Relaxed structures from a DFT study of cyclo[CH2CHCHCHCHCH] adsorbed on Si-terminated tetragonal WSi2(112)

They can include metastable forms and reference structures, such as a clean host or a free molecule. Learned potentials proposed many of the starting structures, and made any amorphous part.

A slab (C6H7Si60W24), relaxed in rev-vdW-DF2 with the first 48 atoms held:
97
Lattice="12.8777 0 0 -3.2607 9.6582 0 0 0 25" pbc="T T F"
Si 3.079 3.092 6
Si 9.518 3.092 6
Si -0.154 6.311 6
Si 6.285 6.311 6
Si 3.051 9.531 6
Si 9.49 9.531 6
Si 5.51 2.3 6.67
Si 11.949 2.3 6.67
Si 2.276 5.519 6.67
Si 8.715 5.519 6.67
Si -0.957 8.739 6.67
Si 5.482 8.739 6.67
W 1.479 1.485 7.322
W 7.918 1.485 7.322
W 4.685 4.705 7.322
W 11.124 4.705 7.322
W 1.451 7.924 7.322
W 7.89 7.924 7.322
Si 3.887 0.671 7.973
Si 10.326 0.671 7.973
Si 0.654 3.89 7.973
Si 7.093 3.89 7.973
Si 3.86 7.109 7.973
Si 10.299 7.109 7.973
Si 3.085 3.098 8.643
Si 9.524 3.098 8.643
Si -0.148 6.317 8.643
Si 6.29 6.317 8.643
Si 3.057 9.537 8.643
Si 9.496 9.537 8.643
W 5.493 2.283 9.294
W 11.932 2.283 9.294
W 2.26 5.503 9.294
W 8.699 5.503 9.294
W -0.973 8.722 9.294
W 5.465 8.722 9.294
Si 1.462 1.468 9.946
Si 7.901 1.468 9.946
Si 4.668 4.688 9.946
Si 11.107 4.688 9.946
Si 1.435 7.907 9.946
Si 7.874 7.907 9.946
Si 3.893 0.676 10.616
Si 10.332 0.676 10.616
Si 0.66 3.896 10.616
Si 7.099 3.896 10.616
Si 3.866 7.115 10.616
Si 10.304 7.115 10.616
W 9.506 3.086 11.232
W -0.14 6.324 11.245
W 3.083 3.087 11.263
W 6.287 6.312 11.275
W 3.052 9.531 11.266
W 9.488 9.537 11.266
Si 5.509 2.298 11.87
Si 11.928 2.311 11.871
Si 2.275 5.517 11.873
Si 8.725 5.499 11.871
Si -0.954 8.738 11.865
Si 5.473 8.743 11.873
Si 7.911 1.472 12.739
Si 1.452 1.47 12.777
Si 4.659 4.683 12.781
Si 1.432 7.91 12.766
Si 7.888 7.899 12.766
Si 11.003 4.586 12.946
W 3.914 0.705 13.185
W 10.366 0.709 13.17
W 0.671 3.912 13.167
W 7.128 3.923 13.18
W 3.896 7.138 13.186
W 10.322 7.133 13.156
Si -0.199 6.283 13.844
Si 3.052 3.082 13.871
Si 6.311 6.271 13.886
Si 3.062 9.512 13.872
Si 9.462 9.539 13.884
Si 9.373 2.951 14.149
Si -0.976 8.799 14.345
Si 5.582 2.333 14.358
Si 2.269 5.578 14.36
Si 5.679 8.673 14.354
Si 11.889 2.475 14.486
Si 8.895 5.482 14.492
C 9.591 2.755 16.087
H 9.261 1.731 16.323
C 11.115 2.893 16.288
C 9.226 5.202 16.404
H 7.694 3.653 16.593
C -1.345 4.276 16.638
C 10.694 5.335 16.646
C 8.762 3.802 16.825
H -0.285 4.435 16.86
H 8.668 5.996 16.93
H -1.785 6.332 16.855
H 11.531 2.152 16.994
H 8.883 3.699 17.921

A slab (C6H7Si60W24), relaxed in rev-vdW-DF2 with the first 48 atoms held:
97
Lattice="12.8777 0 0 -3.2607 9.6582 0 0 0 25" pbc="T T F"
Si 3.079 3.092 6
Si 9.518 3.092 6
Si -0.154 6.311 6
Si 6.285 6.311 6
Si 3.051 9.531 6
Si 9.49 9.531 6
Si 5.51 2.3 6.67
Si 11.949 2.3 6.67
Si 2.276 5.519 6.67
Si 8.715 5.519 6.67
Si -0.957 8.739 6.67
Si 5.482 8.739 6.67
W 1.479 1.485 7.322
W 7.918 1.485 7.322
W 4.685 4.705 7.322
W 11.124 4.705 7.322
W 1.451 7.924 7.322
W 7.89 7.924 7.322
Si 3.887 0.671 7.973
Si 10.326 0.671 7.973
Si 0.654 3.89 7.973
Si 7.093 3.89 7.973
Si 3.86 7.109 7.973
Si 10.299 7.109 7.973
Si 3.085 3.098 8.643
Si 9.524 3.098 8.643
Si -0.148 6.317 8.643
Si 6.29 6.317 8.643
Si 3.057 9.537 8.643
Si 9.496 9.537 8.643
W 5.493 2.283 9.294
W 11.932 2.283 9.294
W 2.26 5.503 9.294
W 8.699 5.503 9.294
W -0.973 8.722 9.294
W 5.465 8.722 9.294
Si 1.462 1.468 9.946
Si 7.901 1.468 9.946
Si 4.668 4.688 9.946
Si 11.107 4.688 9.946
Si 1.435 7.907 9.946
Si 7.874 7.907 9.946
Si 3.893 0.676 10.616
Si 10.332 0.676 10.616
Si 0.66 3.896 10.616
Si 7.099 3.896 10.616
Si 3.866 7.115 10.616
Si 10.304 7.115 10.616
W 3.073 3.096 11.265
W 9.518 3.09 11.269
W -0.157 6.31 11.268
W 6.281 6.31 11.27
W 3.06 9.526 11.261
W 9.489 9.529 11.274
Si 5.512 2.299 11.875
Si 11.945 2.298 11.879
Si 2.268 5.521 11.874
Si 8.707 5.519 11.877
Si -0.958 8.737 11.878
Si 5.474 8.739 11.881
Si 1.471 1.45 12.774
Si 7.901 1.455 12.768
Si 4.665 4.673 12.759
Si 11.112 4.676 12.757
Si 1.423 7.901 12.8
Si 7.873 7.894 12.764
W 3.916 0.698 13.156
W 10.358 0.702 13.179
W 0.683 3.928 13.185
W 7.121 3.922 13.183
W 3.884 7.14 13.177
W 10.324 7.138 13.172
Si 3.082 3.043 13.883
Si 9.525 3.051 13.883
Si -0.167 6.286 13.89
Si 6.287 6.271 13.885
Si 3.048 9.492 13.881
Si 9.506 9.477 13.889
Si -0.725 2.208 14.38
Si 5.637 2.244 14.367
Si 8.921 5.438 14.37
Si 2.436 5.46 14.37
Si 5.668 8.658 14.386
Si -0.751 8.656 14.502
C -0.796 8.738 16.452
H 1.905 0.013 16.64
H -2.455 7.324 16.579
H 4.353 0.196 16.873
C 0.621 8.869 16.916
H -1.091 5.337 17.149
C -0.628 6.328 17.147
C -1.51 7.545 17.102
C 0.71 6.462 17.276
C 1.328 7.781 17.293
H 1.345 5.578 17.378
H 2.378 7.874 17.578
H -1.791 7.813 18.144

A slab (C6H7Si60W24), relaxed in rev-vdW-DF2 with the first 48 atoms held:
97
Lattice="12.8777 0 0 -3.2607 9.6582 0 0 0 25" pbc="T T F"
Si 3.079 3.092 6
Si 9.518 3.092 6
Si -0.154 6.311 6
Si 6.285 6.311 6
Si 3.051 9.531 6
Si 9.49 9.531 6
Si 5.51 2.3 6.67
Si 11.949 2.3 6.67
Si 2.276 5.519 6.67
Si 8.715 5.519 6.67
Si -0.957 8.739 6.67
Si 5.482 8.739 6.67
W 1.479 1.485 7.322
W 7.918 1.485 7.322
W 4.685 4.705 7.322
W 11.124 4.705 7.322
W 1.451 7.924 7.322
W 7.89 7.924 7.322
Si 3.887 0.671 7.973
Si 10.326 0.671 7.973
Si 0.654 3.89 7.973
Si 7.093 3.89 7.973
Si 3.86 7.109 7.973
Si 10.299 7.109 7.973
Si 3.085 3.098 8.643
Si 9.524 3.098 8.643
Si -0.148 6.317 8.643
Si 6.29 6.317 8.643
Si 3.057 9.537 8.643
Si 9.496 9.537 8.643
W 5.493 2.283 9.294
W 11.932 2.283 9.294
W 2.26 5.503 9.294
W 8.699 5.503 9.294
W -0.973 8.722 9.294
W 5.465 8.722 9.294
Si 1.462 1.468 9.946
Si 7.901 1.468 9.946
Si 4.668 4.688 9.946
Si 11.107 4.688 9.946
Si 1.435 7.907 9.946
Si 7.874 7.907 9.946
Si 3.893 0.676 10.616
Si 10.332 0.676 10.616
Si 0.66 3.896 10.616
Si 7.099 3.896 10.616
Si 3.866 7.115 10.616
Si 10.304 7.115 10.616
W 3.078 3.089 11.267
W 9.51 3.097 11.272
W -0.148 6.305 11.268
W 6.28 6.308 11.25
W 3.053 9.536 11.282
W 9.49 9.537 11.264
Si 5.519 2.3 11.883
Si 11.888 2.333 11.873
Si 2.269 5.513 11.881
Si 8.732 5.497 11.894
Si -0.939 8.69 11.866
Si 5.468 8.741 11.882
Si 1.506 1.52 12.571
Si 7.87 7.915 12.593
Si 7.906 1.465 12.806
Si 4.654 4.685 12.774
Si 1.407 7.918 12.812
Si 11.079 4.667 12.894
W 3.9 0.711 13.189
W 10.356 0.661 13.165
W 0.69 3.899 13.188
W 7.127 3.931 13.198
W 3.887 7.132 13.171
W 10.302 7.152 13.151
Si 6.213 6.296 13.841
Si 9.498 3.036 13.927
Si 3.062 3.11 13.886
Si -0.248 6.319 13.904
Si 3.046 9.51 13.898
Si -0.476 1.836 14.211
Si -1.411 9.211 14.2
Si 5.495 2.431 14.364
Si 2.203 5.69 14.365
Si 8.536 5.937 14.517
Si 5.583 8.74 14.51
Si 8.946 8.955 14.55
C 8.449 8.247 16.306
C 8.259 6.695 16.357
C 5.883 8.458 16.43
H 10.581 0.432 16.625
C 5.806 7.008 16.747
C 6.915 6.231 16.772
H 9.336 8.487 16.92
H 5.065 9.012 16.923
C 7.244 9.02 16.885
H 6.817 5.168 17.014
H 9.048 6.225 16.967
H 4.829 6.568 16.963
H 7.272 8.954 17.989

A slab (C6H7Si60W24), relaxed in rev-vdW-DF2 with the first 48 atoms held:
97
Lattice="12.8777 0 0 -3.2607 9.6582 0 0 0 25" pbc="T T F"
Si 3.079 3.092 6
Si 9.518 3.092 6
Si -0.154 6.311 6
Si 6.285 6.311 6
Si 3.051 9.531 6
Si 9.49 9.531 6
Si 5.51 2.3 6.67
Si 11.949 2.3 6.67
Si 2.276 5.519 6.67
Si 8.715 5.519 6.67
Si -0.957 8.739 6.67
Si 5.482 8.739 6.67
W 1.479 1.485 7.322
W 7.918 1.485 7.322
W 4.685 4.705 7.322
W 11.124 4.705 7.322
W 1.451 7.924 7.322
W 7.89 7.924 7.322
Si 3.887 0.671 7.973
Si 10.326 0.671 7.973
Si 0.654 3.89 7.973
Si 7.093 3.89 7.973
Si 3.86 7.109 7.973
Si 10.299 7.109 7.973
Si 3.085 3.098 8.643
Si 9.524 3.098 8.643
Si -0.148 6.317 8.643
Si 6.29 6.317 8.643
Si 3.057 9.537 8.643
Si 9.496 9.537 8.643
W 5.493 2.283 9.294
W 11.932 2.283 9.294
W 2.26 5.503 9.294
W 8.699 5.503 9.294
W -0.973 8.722 9.294
W 5.465 8.722 9.294
Si 1.462 1.468 9.946
Si 7.901 1.468 9.946
Si 4.668 4.688 9.946
Si 11.107 4.688 9.946
Si 1.435 7.907 9.946
Si 7.874 7.907 9.946
Si 3.893 0.676 10.616
Si 10.332 0.676 10.616
Si 0.66 3.896 10.616
Si 7.099 3.896 10.616
Si 3.866 7.115 10.616
Si 10.304 7.115 10.616
W 3.078 3.091 11.244
W 9.517 3.088 11.266
W -0.152 6.31 11.283
W 6.284 6.313 11.252
W 3.045 9.531 11.278
W 9.492 9.53 11.271
Si 5.525 2.28 11.872
Si 11.933 2.308 11.877
Si 2.262 5.529 11.875
Si 8.711 5.523 11.882
Si -0.96 8.733 11.877
Si 5.484 8.739 11.879
Si 1.445 1.431 12.724
Si 4.672 4.687 12.701
Si 7.881 1.471 12.817
Si 11.098 4.677 12.781
Si 1.457 7.886 12.784
Si 7.868 7.904 12.779
W 3.917 0.708 13.186
W 10.354 0.704 13.18
W 0.693 3.922 13.186
W 7.101 3.928 13.171
W 3.898 7.121 13.175
W 10.33 7.139 13.18
Si 3.003 3.004 13.785
Si 9.505 3.068 13.88
Si -0.132 6.252 13.909
Si 6.29 6.316 13.857
Si 3.021 9.532 13.908
Si 9.493 9.477 13.896
Si -0.707 2.196 14.367
Si 8.803 5.509 14.386
Si -0.719 8.626 14.364
Si 5.479 8.82 14.378
Si 5.351 2.61 14.488
Si 2.66 5.315 14.494
H 5.24 5.183 16.032
C 4.945 3.052 16.456
C 3.107 4.909 16.463
C 4.595 4.543 16.659
C 3.892 2.133 16.819
C 2.177 3.867 16.828
H 4.138 1.074 16.93
C 2.56 2.53 16.934
H 5.913 2.803 16.919
H 1.121 4.125 16.947
H 2.87 5.881 16.923
H 1.797 1.773 17.129
H 4.855 4.795 17.705

A slab (C6H7Si60W24), relaxed in rev-vdW-DF2 with the first 48 atoms held:
97
Lattice="12.8777 0 0 -3.2607 9.6582 0 0 0 25" pbc="T T F"
Si 3.079 3.092 6
Si 9.518 3.092 6
Si -0.154 6.311 6
Si 6.285 6.311 6
Si 3.051 9.531 6
Si 9.49 9.531 6
Si 5.51 2.3 6.67
Si 11.949 2.3 6.67
Si 2.276 5.519 6.67
Si 8.715 5.519 6.67
Si -0.957 8.739 6.67
Si 5.482 8.739 6.67
W 1.479 1.485 7.322
W 7.918 1.485 7.322
W 4.685 4.705 7.322
W 11.124 4.705 7.322
W 1.451 7.924 7.322
W 7.89 7.924 7.322
Si 3.887 0.671 7.973
Si 10.326 0.671 7.973
Si 0.654 3.89 7.973
Si 7.093 3.89 7.973
Si 3.86 7.109 7.973
Si 10.299 7.109 7.973
Si 3.085 3.098 8.643
Si 9.524 3.098 8.643
Si -0.148 6.317 8.643
Si 6.29 6.317 8.643
Si 3.057 9.537 8.643
Si 9.496 9.537 8.643
W 5.493 2.283 9.294
W 11.932 2.283 9.294
W 2.26 5.503 9.294
W 8.699 5.503 9.294
W -0.973 8.722 9.294
W 5.465 8.722 9.294
Si 1.462 1.468 9.946
Si 7.901 1.468 9.946
Si 4.668 4.688 9.946
Si 11.107 4.688 9.946
Si 1.435 7.907 9.946
Si 7.874 7.907 9.946
Si 3.893 0.676 10.616
Si 10.332 0.676 10.616
Si 0.66 3.896 10.616
Si 7.099 3.896 10.616
Si 3.866 7.115 10.616
Si 10.304 7.115 10.616
W 3.073 3.098 11.267
W 9.517 3.09 11.271
W -0.155 6.309 11.27
W 6.282 6.308 11.27
W 3.06 9.526 11.269
W 9.488 9.53 11.275
Si 5.511 2.3 11.866
Si 11.945 2.297 11.879
Si 2.268 5.52 11.88
Si 8.707 5.52 11.878
Si -0.96 8.736 11.875
Si 5.474 8.736 11.882
Si 1.469 1.453 12.773
Si 7.903 1.452 12.764
Si 4.666 4.677 12.754
Si 11.11 4.674 12.758
Si 1.429 7.905 12.787
Si 7.874 7.894 12.767
W 3.912 0.696 13.146
W 10.357 0.702 13.181
W 0.683 3.924 13.187
W 7.123 3.922 13.183
W 3.885 7.138 13.179
W 10.324 7.138 13.174
Si 3.084 3.037 13.884
Si 9.524 3.051 13.883
Si -0.165 6.293 13.871
Si 6.292 6.274 13.885
Si 3.032 9.485 13.905
Si 9.508 9.481 13.891
Si 5.642 2.245 14.344
Si -0.751 2.228 14.382
Si 2.453 5.443 14.383
Si 8.925 5.438 14.377
Si 5.656 8.665 14.387
Si -0.771 8.681 14.493
H 1.36 0.864 16.504
C -0.779 8.643 16.454
H -1.573 7.915 16.685
H 0.737 7.044 16.779
C 0.563 8.121 16.84
C 2.158 0.356 17.076
C 3.362 1.246 17.196
C 1.574 8.959 17.172
C 4.609 0.736 17.258
H 3.197 2.322 17.3
H 5.467 1.396 17.408
H 2.567 8.562 17.394
H 1.735 0.207 18.092
